Relaxed structures from a DFT study of the C vacancy at the Si core of the basal 30° Shockley partial in SiC (P63mc)

They can include metastable forms and reference structures, such as a clean host or a free molecule. Learned potentials proposed many of the starting structures, and made any amorphous part.

The defect in the dipole's cell (C447Si448, charge -2), relaxed in r2SCAN:
895
Lattice="19.1785 -20.1684 -0.681 18.2296 20.1684 0.7312 0 0 12.3107" pbc="T T T"
C 20.72 -0.312 0.022
Si 11.87 0.264 0.049
Si 17.152 0.31 0.038
Si 20.825 -2.2 0.138
C 15.398 -0.331 0.091
Si 27.717 0.498 0.108
C 17.27 -17.957 0.189
Si 20.831 -17.335 0.192
C 20.887 -15.444 0.247
C 20.896 -5.355 0.241
Si 19.108 -4.729 0.23
C 19.053 -2.834 0.162
C 24.423 -2.806 0.179
Si 15.494 -2.22 0.196
Si 26.214 -2.159 0.215
C 15.555 -15.432 0.289
Si 19.11 -14.811 0.26
C 19.141 -12.914 0.291
C 24.501 -12.931 0.311
Si 15.584 -12.289 0.329
Si 20.924 -12.292 0.29
C 15.593 -10.402 0.328
C 20.931 -10.401 0.301
Si 17.368 -9.773 0.303
Si 22.713 -9.765 0.32
C 17.361 -7.879 0.285
C 22.704 -7.866 0.312
Si 15.582 -7.262 0.301
Si 20.919 -7.245 0.282
C 15.562 -5.376 0.274
C 26.269 -5.329 0.336
Si 13.782 -4.757 0.314
Si 24.475 -4.7 0.271
C 13.742 -2.863 0.278
Si 10.249 -2.32 0.338
C 13.808 -12.899 0.371
C 10.256 -10.393 0.434
C 26.286 -10.41 0.378
Si 12.035 -9.778 0.381
Si 28.069 -9.769 0.443
C 12.032 -7.893 0.36
Si 10.252 -7.289 0.421
Si 26.281 -7.221 0.377
C 10.248 -5.415 0.424
C 28.063 -7.865 0.464
Si 8.477 -4.787 0.497
Si 29.881 -4.699 0.519
C 8.485 -2.908 0.535
C 31.668 -5.359 0.583
C 29.925 -2.842 0.554
Si 4.993 -2.224 0.648
Si 8.666 0.246 0.591
C 3.216 -2.846 0.662
Si 31.727 -2.187 0.67
C 5.071 -0.329 0.746
C 31.922 -0.307 0.806
Si 3.32 0.31 0.773
Si 35.41 0.319 0.83
C 3.424 2.2 0.87
Si 7.049 2.785 0.936
C 8.848 2.112 0.988
C 30.229 2.241 1.04
Si 33.733 2.842 0.963
C 7.09 4.682 0.993
Si 5.302 5.335 0.961
Si 7.111 7.859 1.036
Si 30.124 0.238 1.055
Si 10.699 5.296 1.121
Si 32.016 5.373 1.077
C 10.69 7.209 1.12
Si 28.502 2.925 1.204
C 28.495 4.809 1.188
C 26.711 7.29 1.244
Si 12.472 7.854 1.203
Si 28.489 7.896 1.184
C 12.463 9.751 1.211
Si 24.927 10.394 1.234
C 24.927 12.278 1.227
Si 12.467 12.926 1.239
C 25.006 2.247 1.347
C 12.499 4.682 1.259
C 23.187 4.747 1.336
Si 16.082 5.349 1.331
Si 26.721 5.402 1.264
C 16.053 7.245 1.284
C 21.386 7.261 1.316
Si 17.83 7.875 1.307
Si 23.158 7.889 1.293
C 17.817 9.764 1.293
C 23.149 9.772 1.271
Si 14.247 10.391 1.258
Si 19.596 10.397 1.294
C 14.251 12.288 1.275
C 19.6 12.291 1.299
Si 17.822 12.916 1.305
Si 23.156 12.905 1.272
C 17.847 14.805 1.333
C 23.171 14.79 1.3
Si 16.071 15.442 1.33
Si 21.405 15.43 1.334
C 14.343 2.188 1.427
C 19.711 2.213 1.439
Si 12.527 2.785 1.356
Si 17.926 2.834 1.434
Si 23.242 2.855 1.393
C 17.869 4.724 1.364
Si 21.413 5.366 1.353
C 16.125 17.335 1.39
Si 17.911 17.964 1.41
C 23.367 -0.3 1.544
Si 19.818 0.317 1.545
Si 25.128 0.349 1.508
C 17.999 19.859 1.49
C 18.064 -0.323 1.581
Si 14.456 0.297 1.604
C 19.93 -17.96 1.717
Si 18.161 -17.331 1.737
C 16.395 -2.846 1.735
C 21.729 -2.824 1.698
Si 18.154 -2.211 1.69
Si 23.51 -2.184 1.694
C 12.665 -0.353 1.697
C 18.216 -15.439 1.793
Si 16.443 -14.807 1.827
Si 21.79 -14.817 1.795
C 21.818 -12.919 1.827
Si 18.25 -12.291 1.836
Si 23.605 -12.296 1.847
C 18.26 -10.402 1.84
Si 20.038 -9.769 1.837
C 14.694 -7.88 1.849
C 20.03 -7.873 1.823
Si 18.248 -7.253 1.817
C 18.225 -5.365 1.781
C 23.579 -5.341 1.814
Si 16.443 -4.74 1.795
Si 21.785 -4.718 1.774
C 27.135 -2.793 1.782
Si 12.829 -2.235 1.81
C 16.472 -12.911 1.859
Si 12.924 -12.278 1.922
C 12.927 -10.396 1.912
C 23.608 -10.401 1.865
Si 14.701 -9.772 1.87
Si 25.392 -9.762 1.908
C 25.385 -7.856 1.911
Si 12.912 -7.268 1.887
Si 23.598 -7.231 1.855
C 12.893 -5.38 1.87
Si 11.113 -4.76 1.946
Si 27.167 -4.664 1.883
Si 9.364 -9.779 1.981
C 9.361 -7.9 1.966
Si 7.588 -7.28 2.025
Si 28.959 -7.216 2.021
C 7.596 -5.402 2.047
C 28.959 -5.324 2.027
C 11.067 -2.833 1.952
Si 28.968 -1.987 2.026
Si 5.835 -4.752 2.105
Si 32.565 -4.71 2.145
Si 7.662 -2.261 2.117
C 5.874 -2.858 2.162
C 32.617 -2.822 2.211
Si 2.34 -2.21 2.212
C 7.825 -0.369 2.195
Si 34.409 -2.195 2.254
C 2.416 -0.315 2.29
Si 0.659 0.317 2.311
Si 6.022 0.285 2.275
C 34.513 -0.302 2.361
Si 32.735 0.328 2.38
C 6.125 2.172 2.442
Si 4.341 2.817 2.426
C 32.846 2.224 2.497
C 4.394 4.71 2.485
Si 27.943 0.319 2.572
Si 9.782 2.726 2.619
Si 31.087 2.867 2.573
C 9.792 4.643 2.624
C 31.132 4.765 2.625
Si 8.001 5.308 2.557
C 8.008 7.218 2.581
Si 9.792 7.85 2.648
C 27.631 2.322 2.744
Si 29.371 5.414 2.711
C 29.378 7.298 2.715
C 9.786 9.751 2.673
Si 11.566 10.396 2.739
C 25.832 4.779 2.817
Si 13.398 5.329 2.8
C 13.376 7.23 2.758
C 24.044 7.277 2.83
Si 15.155 7.867 2.81
Si 25.82 7.896 2.786
C 15.142 9.759 2.805
C 20.485 9.768 2.832
C 25.815 9.775 2.765
Si 16.923 10.396 2.828
Si 22.262 10.398 2.814
C 11.564 12.299 2.762
C 16.927 12.292 2.839
C 22.265 12.288 2.813
Si 15.145 12.921 2.823
Si 20.492 12.913 2.839
C 11.609 2.134 2.898
C 22.361 2.225 2.948
Si 25.891 2.88 2.852
C 15.194 4.712 2.87
C 20.531 4.733 2.903
Si 18.752 5.358 2.896
Si 24.066 5.384 2.858
C 18.722 7.253 2.853
Si 20.496 7.881 2.851
C 15.17 14.81 2.852
C 20.513 14.8 2.867
Si 18.742 15.437 2.882
C 18.79 17.33 2.939
C 26.06 -0.249 3.032
C 17.041 2.204 2.983
Si 15.244 2.823 2.954
Si 20.588 2.842 2.964
C 15.407 -0.335 3.136
C 20.706 -0.314 3.103
Si 17.156 0.309 3.095
Si 22.464 0.327 3.062
C 19.05 -2.835 3.243
Si 20.82 -2.201 3.218
C 17.268 -17.954 3.267
Si 20.832 -17.335 3.268
C 20.888 -15.444 3.324
Si 19.111 -14.811 3.337
C 15.563 -5.376 3.348
C 20.895 -5.356 3.32
Si 19.107 -4.729 3.309
C 13.743 -2.867 3.335
C 24.436 -2.797 3.267
Si 15.494 -2.223 3.261
Si 26.24 -2.115 3.262
Si 11.794 0.254 3.297
C 15.554 -15.43 3.367
C 19.141 -12.914 3.369
C 24.499 -12.927 3.388
Si 15.584 -12.288 3.406
Si 20.924 -12.292 3.367
C 15.593 -10.401 3.403
C 20.931 -10.4 3.378
Si 17.369 -9.772 3.38
Si 22.713 -9.765 3.397
C 12.032 -7.892 3.437
C 17.362 -7.879 3.361
C 22.704 -7.866 3.39
Si 15.583 -7.262 3.378
Si 20.919 -7.245 3.36
C 26.274 -5.314 3.429
Si 13.783 -4.759 3.387
Si 24.479 -4.689 3.351
C 13.808 -12.896 3.451
C 10.256 -10.389 3.513
C 26.287 -10.408 3.456
Si 12.036 -9.776 3.457
Si 28.07 -9.765 3.521
C 28.063 -7.858 3.542
Si 10.251 -7.29 3.49
Si 26.282 -7.211 3.462
C 10.246 -5.417 3.495
Si 8.474 -4.793 3.586
Si 29.864 -4.637 3.579
C 8.473 -2.919 3.646
C 29.897 -2.721 3.628
Si 10.228 -2.318 3.599
C 31.649 -5.331 3.655
C 3.217 -2.845 3.733
Si 4.995 -2.223 3.717
Si 31.697 -2.149 3.735
C 5.081 -0.329 3.79
Si 3.324 0.31 3.83
Si 8.594 0.261 3.84
C 31.772 -0.261 3.888
Si 35.408 0.322 3.905
Si 29.941 0.456 3.907
C 3.426 2.2 3.945
Si 7.035 2.801 4.021
Si 33.731 2.845 4.037
Si 5.298 5.341 4.04
C 8.812 2.136 4.084
C 30.207 2.314 4.141
C 7.082 4.692 4.072
Si 7.111 7.86 4.114
C 10.219 -0.508 4.161
Si 28.464 2.943 4.239
Si 10.701 5.297 4.195
Si 32.016 5.378 4.157
C 10.691 7.209 4.196
C 12.505 4.687 4.33
C 28.483 4.823 4.267
Si 26.712 5.413 4.332
C 26.707 7.298 4.321
Si 12.473 7.855 4.28
Si 28.487 7.902 4.262
C 12.463 9.753 4.288
C 23.149 9.774 4.348
Si 14.244 10.397 4.335
Si 24.927 10.396 4.31
C 24.927 12.28 4.303
Si 12.458 12.942 4.313
Si 23.156 12.906 4.347
C 25 2.253 4.416
Si 12.54 2.795 4.427
C 17.867 4.723 4.443
C 23.185 4.75 4.413
Si 16.08 5.347 4.409
Si 21.412 5.368 4.429
C 16.053 7.244 4.362
C 21.385 7.262 4.393
Si 17.829 7.875 4.384
Si 23.157 7.891 4.369
C 17.816 9.765 4.37
Si 19.595 10.398 4.372
C 14.244 12.297 4.352
C 19.6 12.292 4.377
Si 17.822 12.917 4.383
C 17.846 14.806 4.411
C 23.171 14.791 4.373
Si 16.07 15.444 4.405
Si 21.405 15.43 4.409
Si 25.126 0.354 4.512
C 14.36 2.19 4.499
C 19.708 2.213 4.519
Si 17.922 2.833 4.513
Si 23.237 2.857 4.463
C 16.124 17.336 4.464
Si 17.91 17.965 4.486
C 23.36 -0.294 4.611
Si 19.807 0.317 4.625
C 17.997 19.86 4.569
C 18.046 -0.321 4.662
Si 14.541 0.296 4.667
C 19.932 -17.961 4.794
Si 18.161 -17.331 4.813
C 16.383 -2.843 4.814
C 21.729 -2.824 4.775
Si 18.147 -2.21 4.768
Si 23.508 -2.176 4.764
C 12.85 -0.367 4.754
C 18.216 -15.439 4.871
Si 16.443 -14.806 4.905
Si 21.787 -14.813 4.873
C 16.471 -12.91 4.937
C 21.817 -12.916 4.905
Si 18.25 -12.291 4.913
Si 23.605 -12.295 4.926
C 18.259 -10.402 4.918
C 23.608 -10.4 4.943
Si 14.707 -9.777 4.948
Si 20.038 -9.769 4.915
C 14.705 -7.892 4.927
C 20.028 -7.873 4.901
Si 18.246 -7.253 4.895
Si 23.597 -7.231 4.932
C 12.927 -5.419 4.947
C 18.221 -5.365 4.86
C 23.578 -5.34 4.891
Si 16.437 -4.738 4.873
Si 21.785 -4.717 4.851
C 27.187 -2.729 4.886
Si 12.875 -2.262 4.884
Si 12.924 -12.275 5.001
C 12.928 -10.393 4.99
Si 25.393 -9.761 4.986
C 9.363 -7.892 5.045
C 25.384 -7.854 4.99
Si 12.929 -7.288 4.964
Si 11.153 -4.839 5.02
Si 27.183 -4.645 4.967
C 11.167 -3.009 5.022
Si 9.365 -9.774 5.06
Si 7.586 -7.281 5.105
Si 28.962 -7.206 5.092
C 7.588 -5.407 5.127
C 28.969 -5.302 5.1
Si 5.825 -4.758 5.183
Si 32.563 -4.702 5.212
C 5.841 -2.871 5.241
Si 7.6 -2.253 5.199
Si 29.01 -2.098 5.178
C 32.615 -2.808 5.271
Si 2.347 -2.21 5.288
Si 34.409 -2.192 5.323
C 7.614 -0.359 5.295
C 2.435 -0.314 5.365
C 34.497 -0.298 5.419
Si 0.667 0.316 5.386
Si 5.927 0.301 5.366
Si 32.719 0.341 5.435
C 29.164 -0.233 5.542
C 6.1 2.186 5.522
Si 4.331 2.83 5.506
C 32.842 2.231 5.573
C 4.388 4.718 5.562
Si 8.003 5.309 5.633
Si 9.8 2.739 5.686
Si 31.09 2.882 5.655
C 9.798 4.65 5.7
C 31.132 4.772 5.711
C 8.008 7.219 5.658
Si 9.793 7.85 5.726
C 9.787 9.753 5.749
C 27.592 2.381 5.807
Si 29.372 5.423 5.781
C 13.375 7.228 5.837
C 29.378 7.303 5.792
C 25.815 9.779 5.844
Si 11.567 10.4 5.815
C 11.564 12.305 5.838
C 10.245 -0.517 5.901
Si 25.842 2.922 5.92
C 25.822 4.798 5.895
Si 13.396 5.326 5.881
Si 24.056 5.395 5.935
C 18.723 7.254 5.931
C 24.042 7.283 5.908
Si 15.154 7.867 5.887
Si 20.497 7.881 5.929
Si 25.819 7.9 5.864
C 15.141 9.76 5.88
C 20.486 9.769 5.91
Si 16.922 10.396 5.905
Si 22.263 10.399 5.891
C 16.926 12.293 5.916
C 22.266 12.29 5.891
Si 15.143 12.924 5.9
Si 20.492 12.914 5.916
C 15.166 14.814 5.927
C 20.514 14.802 5.945
C 11.639 2.153 5.957
C 22.364 2.227 6.026
Si 15.241 2.822 6.035
Si 20.588 2.843 6.042
C 15.192 4.711 5.951
C 20.532 4.733 5.98
Si 18.752 5.358 5.973
Si 18.743 15.438 5.959
C 18.793 17.331 6.015
C 25.947 -0.285 6.077
Si 22.466 0.33 6.132
C 17.039 2.205 6.065
C 15.399 -0.331 6.247
C 20.71 -0.313 6.179
Si 11.87 0.264 6.204
Si 17.153 0.31 6.194
Si 27.593 0.557 6.162
C 17.267 -17.955 6.342
Si 20.831 -17.334 6.346
C 19.051 -2.835 6.318
C 24.428 -2.803 6.342
Si 20.82 -2.201 6.294
Si 26.211 -2.136 6.347
C 15.553 -15.431 6.445
C 20.887 -15.443 6.402
Si 19.111 -14.811 6.414
C 19.141 -12.914 6.447
Si 20.924 -12.291 6.445
C 17.361 -7.879 6.441
Si 20.918 -7.245 6.437
C 15.562 -5.375 6.43
C 20.894 -5.356 6.397
Si 19.106 -4.729 6.386
Si 24.473 -4.696 6.428
C 13.742 -2.863 6.434
Si 15.494 -2.22 6.352
C 13.808 -12.896 6.531
C 24.502 -12.93 6.466
Si 15.584 -12.288 6.486
C 15.593 -10.401 6.484
C 20.931 -10.4 6.456
C 26.288 -10.407 6.533
Si 12.036 -9.776 6.537
Si 17.368 -9.772 6.459
Si 22.713 -9.764 6.475
C 12.032 -7.892 6.516
C 22.703 -7.865 6.468
Si 15.582 -7.262 6.456
Si 26.283 -7.208 6.536
C 26.276 -5.301 6.503
Si 13.782 -4.757 6.47
Si 10.249 -2.32 6.494
C 10.256 -10.391 6.592
Si 28.07 -9.763 6.596
C 28.065 -7.853 6.616
Si 10.251 -7.288 6.577
C 10.248 -5.414 6.58
C 31.665 -5.343 6.734
Si 8.477 -4.787 6.653
Si 29.884 -4.68 6.672
C 8.485 -2.908 6.691
C 29.929 -2.788 6.726
Si 8.666 0.246 6.747
C 3.216 -2.846 6.816
Si 4.994 -2.224 6.803
Si 31.739 -2.18 6.823
C 5.072 -0.329 6.901
Si 3.321 0.311 6.927
C 31.878 -0.29 6.981
Si 35.401 0.322 6.975
C 3.424 2.201 7.025
Si 30.139 0.349 7.065
C 8.848 2.113 7.143
Si 7.049 2.785 7.091
Si 33.732 2.844 7.115
C 7.09 4.682 7.148
Si 5.302 5.336 7.117
C 30.207 2.252 7.198
Si 32.017 5.379 7.239
Si 7.112 7.86 7.191
Si 28.482 2.967 7.323
C 28.492 4.829 7.339
Si 10.699 5.296 7.276
C 10.691 7.21 7.275
Si 28.489 7.9 7.341
C 12.499 4.682 7.414
Si 26.713 5.414 7.412
C 16.054 7.245 7.439
C 26.709 7.296 7.399
Si 12.472 7.855 7.357
Si 23.157 7.892 7.448
C 12.463 9.754 7.364
C 17.817 9.765 7.447
C 23.149 9.774 7.427
Si 14.246 10.394 7.412
Si 19.595 10.398 7.449
Si 24.927 10.395 7.39
C 14.248 12.293 7.43
C 24.927 12.279 7.383
Si 12.466 12.934 7.391
Si 23.156 12.906 7.427
C 25.003 2.25 7.499
Si 12.527 2.785 7.511
Si 23.234 2.858 7.546
C 17.869 4.724 7.52
C 23.185 4.75 7.492
Si 16.082 5.349 7.486
Si 21.411 5.368 7.508
C 21.385 7.262 7.471
Si 17.83 7.875 7.462
C 19.6 12.292 7.454
Si 17.821 12.917 7.46
C 17.846 14.806 7.487
C 23.171 14.79 7.456
Si 16.069 15.444 7.481
Si 21.405 15.43 7.489
C 16.122 17.338 7.538
Si 25.088 0.347 7.622
C 14.343 2.188 7.582
C 19.712 2.214 7.597
Si 17.926 2.835 7.591
Si 17.91 17.965 7.561
C 17.993 19.86 7.639
C 18.065 -0.322 7.74
C 23.349 -0.301 7.702
Si 19.818 0.318 7.704
Si 18.153 -2.211 7.846
Si 23.507 -2.185 7.849
Si 14.456 0.297 7.76
C 19.93 -17.96 7.87
Si 18.161 -17.331 7.89
C 18.216 -15.439 7.948
C 18.224 -5.365 7.937
Si 21.783 -4.719 7.929
C 16.394 -2.846 7.891
C 21.729 -2.825 7.854
C 12.665 -0.353 7.852
Si 16.444 -14.807 7.983
Si 21.79 -14.817 7.95
C 16.472 -12.912 8.014
C 21.818 -12.919 7.982
Si 18.25 -12.291 7.991
Si 23.605 -12.296 8.003
C 18.259 -10.402 7.996
C 23.609 -10.401 8.02
Si 14.701 -9.773 8.026
Si 20.038 -9.769 7.992
C 14.693 -7.88 8.005
C 20.029 -7.874 7.978
Si 12.912 -7.268 8.042
Si 18.248 -7.253 7.972
Si 23.597 -7.232 8.01
C 12.893 -5.38 8.025
C 23.578 -5.339 7.97
Si 16.442 -4.74 7.95
Si 27.188 -4.652 8.047
C 27.203 -2.724 7.965
Si 12.829 -2.235 7.965
Si 12.924 -12.278 8.08
C 12.926 -10.396 8.068
Si 9.364 -9.779 8.138
Si 25.393 -9.761 8.062
C 9.361 -7.9 8.122
C 25.385 -7.853 8.065
Si 11.113 -4.76 8.102
C 11.067 -2.833 8.108
Si 7.587 -7.28 8.181
Si 28.961 -7.219 8.174
C 7.596 -5.402 8.202
C 28.971 -5.319 8.183
Si 5.835 -4.752 8.26
Si 32.571 -4.716 8.299
C 5.874 -2.858 8.317
Si 7.662 -2.261 8.272
Si 29.054 -2.152 8.277
C 7.825 -0.369 8.35
C 32.627 -2.823 8.362
Si 2.34 -2.21 8.365
Si 34.422 -2.198 8.408
C 2.417 -0.315 8.441
Si 6.022 0.285 8.43
C 34.522 -0.305 8.508
Si 0.66 0.317 8.461
Si 32.758 0.329 8.545
Si 27.648 0.545 8.527
C 29.286 -0.293 8.617
C 6.125 2.172 8.597
Si 4.341 2.817 8.581
C 4.394 4.71 8.64
C 32.848 2.222 8.652
Si 31.091 2.857 8.738
Si 8.001 5.308 8.711
C 8.008 7.218 8.735
Si 9.782 2.726 8.774
C 9.792 4.643 8.779
C 31.129 4.752 8.784
Si 9.792 7.85 8.803
C 9.786 9.753 8.826
C 27.628 2.364 8.894
Si 29.371 5.407 8.873
C 13.376 7.23 8.913
C 29.377 7.292 8.874
Si 25.821 7.896 8.945
C 25.815 9.774 8.922
Si 11.567 10.396 8.893
C 11.567 12.3 8.916
Si 25.864 2.909 9.008
C 15.194 4.712 9.025
C 25.832 4.787 8.972
Si 13.398 5.329 8.955
Si 24.062 5.389 9.015
C 18.723 7.253 9.009
C 24.045 7.278 8.986
Si 15.155 7.867 8.965
Si 20.497 7.881 9.007
C 15.143 9.759 8.958
C 20.485 9.768 8.988
Si 16.924 10.395 8.983
Si 22.262 10.399 8.97
C 16.929 12.291 8.994
C 22.265 12.288 8.969
Si 15.147 12.919 8.979
Si 20.492 12.914 8.994
C 15.173 14.809 9.006
C 20.512 14.8 9.022
Si 18.741 15.437 9.036
C 11.608 2.134 9.053
C 17.042 2.205 9.139
C 22.367 2.226 9.107
Si 15.244 2.823 9.11
Si 20.589 2.842 9.122
C 20.532 4.733 9.059
Si 18.752 5.358 9.052
C 18.79 17.33 9.091
C 26.067 -0.252 9.179
Si 22.472 0.33 9.227
C 15.407 -0.335 9.292
C 20.714 -0.313 9.264
Si 17.157 0.309 9.252
C 17.272 -17.956 9.419
Si 20.832 -17.336 9.422
C 19.051 -2.834 9.398
C 24.446 -2.793 9.417
Si 15.494 -2.223 9.417
Si 20.821 -2.201 9.374
Si 26.244 -2.126 9.442
C 15.556 -15.432 9.521
C 20.888 -15.445 9.479
Si 19.111 -14.812 9.492
C 19.141 -12.915 9.524
C 24.499 -12.928 9.543
Si 20.924 -12.292 9.523
C 20.931 -10.401 9.534
Si 17.368 -9.773 9.536
C 17.361 -7.879 9.517
C 22.703 -7.867 9.545
Si 15.582 -7.262 9.534
Si 20.918 -7.245 9.515
C 15.562 -5.376 9.504
C 20.894 -5.356 9.476
Si 13.783 -4.759 9.542
Si 19.106 -4.729 9.465
Si 24.479 -4.693 9.505
C 13.743 -2.867 9.491
Si 11.794 0.254 9.453
C 13.809 -12.901 9.604
Si 15.584 -12.29 9.561
C 15.592 -10.403 9.558
C 26.287 -10.41 9.61
Si 12.035 -9.777 9.614
Si 22.713 -9.766 9.553
C 12.032 -7.893 9.593
Si 10.251 -7.29 9.645
Si 26.282 -7.214 9.613
C 10.246 -5.417 9.65
C 26.277 -5.308 9.576
C 10.256 -10.393 9.669
Si 28.069 -9.769 9.674
C 28.063 -7.864 9.693
Si 8.474 -4.793 9.741
C 31.668 -5.355 9.815
Si 29.886 -4.701 9.762
C 8.473 -2.918 9.802
C 29.934 -2.815 9.815
Si 10.228 -2.318 9.754
C 3.216 -2.845 9.888
Si 4.995 -2.223 9.872
Si 31.743 -2.188 9.914
C 5.08 -0.329 9.945
Si 3.324 0.31 9.985
Si 8.593 0.261 9.996
C 31.873 -0.297 10.072
Si 35.423 0.32 10.059
C 3.426 2.2 10.099
Si 30.111 0.34 10.181
C 8.812 2.136 10.24
Si 7.035 2.801 10.176
Si 33.737 2.843 10.196
C 7.082 4.692 10.227
Si 5.298 5.34 10.195
C 10.218 -0.508 10.316
C 30.216 2.233 10.281
Si 10.701 5.296 10.35
Si 32.017 5.371 10.315
Si 7.11 7.858 10.269
Si 28.484 2.896 10.432
C 28.489 4.786 10.426
C 10.691 7.209 10.351
Si 12.473 7.853 10.435
Si 28.489 7.897 10.42
C 12.464 9.751 10.442
C 12.505 4.687 10.485
Si 26.72 5.4 10.496
C 16.053 7.243 10.517
C 21.387 7.261 10.549
C 26.712 7.287 10.477
Si 17.83 7.874 10.54
Si 23.159 7.889 10.526
C 17.817 9.764 10.525
C 23.15 9.773 10.504
Si 14.247 10.391 10.49
Si 19.596 10.397 10.527
Si 24.927 10.395 10.467
C 14.251 12.289 10.508
C 19.601 12.291 10.532
C 24.927 12.279 10.459
Si 12.467 12.926 10.471
Si 17.823 12.916 10.538
Si 23.156 12.906 10.503
C 23.171 14.79 10.529
C 25.017 2.256 10.578
Si 12.54 2.795 10.583
Si 23.244 2.856 10.626
C 17.868 4.723 10.598
C 23.19 4.748 10.57
Si 16.08 5.347 10.564
Si 21.414 5.367 10.586
C 17.849 14.804 10.566
Si 16.073 15.441 10.562
Si 21.405 15.43 10.565
C 16.129 17.333 10.619
Si 17.914 17.964 10.641
Si 25.169 0.365 10.714
C 14.36 2.19 10.654
C 19.71 2.213 10.675
Si 17.923 2.833 10.669
C 18.007 19.858 10.719
C 18.048 -0.321 10.818
C 23.398 -0.292 10.772
Si 14.54 0.296 10.822
Si 19.81 0.317 10.783
C 19.933 -17.962 10.949
C 21.734 -2.822 10.927
Si 18.148 -2.21 10.924
Si 23.514 -2.179 10.924
C 12.849 -0.368 10.909
Si 18.163 -17.333 10.97
C 18.217 -15.44 11.026
Si 21.787 -14.814 11.029
C 18.222 -5.364 11.015
C 23.578 -5.342 11.042
Si 16.438 -4.738 11.029
Si 21.786 -4.717 11.005
C 16.384 -2.843 10.969
C 27.189 -2.745 11.045
Si 12.874 -2.262 11.039
Si 16.444 -14.808 11.061
C 16.472 -12.911 11.091
C 21.816 -12.917 11.06
Si 18.25 -12.292 11.069
Si 23.604 -12.297 11.081
C 12.927 -10.397 11.145
C 18.259 -10.402 11.074
C 23.607 -10.403 11.098
Si 14.706 -9.779 11.103
Si 20.038 -9.769 11.07
Si 25.392 -9.765 11.138
C 14.704 -7.894 11.082
C 20.028 -7.874 11.056
C 25.383 -7.861 11.139
Si 12.929 -7.288 11.12
Si 18.246 -7.253 11.05
Si 23.597 -7.233 11.086
C 12.927 -5.419 11.103
Si 27.183 -4.666 11.126
Si 12.924 -12.28 11.154
Si 9.365 -9.776 11.216
C 9.363 -7.892 11.2
Si 11.153 -4.839 11.176
C 11.167 -3.009 11.177
Si 7.586 -7.281 11.26
Si 28.958 -7.228 11.252
C 7.588 -5.407 11.282
C 28.963 -5.34 11.26
Si 5.825 -4.758 11.338
Si 32.572 -4.721 11.381
C 5.841 -2.871 11.396
C 32.635 -2.833 11.441
Si 7.599 -2.253 11.354
Si 2.348 -2.21 11.444
Si 29.032 -2.162 11.356
C 7.613 -0.359 11.45
Si 34.423 -2.197 11.486
C 2.436 -0.315 11.521
Si 0.669 0.315 11.543
Si 5.926 0.301 11.521
C 34.54 -0.305 11.578
Si 32.775 0.327 11.617
C 29.2 -0.3 11.657
C 6.1 2.186 11.677
C 32.857 2.221 11.727
Si 4.33 2.829 11.662
C 4.387 4.717 11.718
Si 9.8 2.739 11.842
Si 31.094 2.844 11.823
Si 8.002 5.308 11.789
C 8.008 7.218 11.814
C 9.798 4.65 11.856
C 31.135 4.752 11.855
Si 29.375 5.401 11.944
C 29.379 7.289 11.947
Si 9.793 7.848 11.881
C 9.786 9.75 11.904
C 27.617 2.322 11.995
Si 13.396 5.325 12.036
C 13.374 7.227 11.992
Si 15.154 7.865 12.043
Si 25.823 7.894 12.022
C 15.143 9.756 12.036
C 25.816 9.775 11.998
Si 11.568 10.393 11.972
Si 22.263 10.399 12.047
C 11.566 12.295 11.994
C 22.266 12.29 12.046
C 10.244 -0.516 12.056
C 11.639 2.153 12.113
Si 25.868 2.898 12.097
C 15.192 4.711 12.106
C 20.533 4.732 12.136
C 25.834 4.781 12.054
Si 18.753 5.357 12.129
Si 24.065 5.386 12.094
C 18.723 7.253 12.086
C 24.046 7.277 12.063
Si 20.497 7.88 12.085
C 20.486 9.768 12.066
Si 16.924 10.394 12.061
C 16.929 12.289 12.072
Si 15.148 12.917 12.057
Si 20.492 12.914 12.072
C 15.175 14.805 12.085
C 20.514 14.801 12.1
Si 18.743 15.437 12.115
C 17.039 2.205 12.22
C 22.37 2.225 12.182
Si 15.24 2.822 12.19
Si 20.592 2.841 12.198
C 18.794 17.331 12.171
C 26.025 -0.278 12.288
Si 22.484 0.328 12.295
